Relaxed crystal structures

CaAlVO5 (C2/c), relaxed in r2SCAN+rVV10:
{"group": "C2/c", "cell": {"a": 6.618, "b": 8.786, "c": 6.773, "beta": 111.79}, "sites": [["Ca", "4e", 0, 0.1824, 0.25], ["Al", "4b", 0.5, 0, 0.5], ["V", "4e", 0, 0.1774, 0.75], ["O", "4e", 0.5, 0.0635, 0.75], ["O", "8f", 0.1884, 0.0606, 0.9216], ["O", "8f", 0.3933, 0.2075, 0.3915]]}
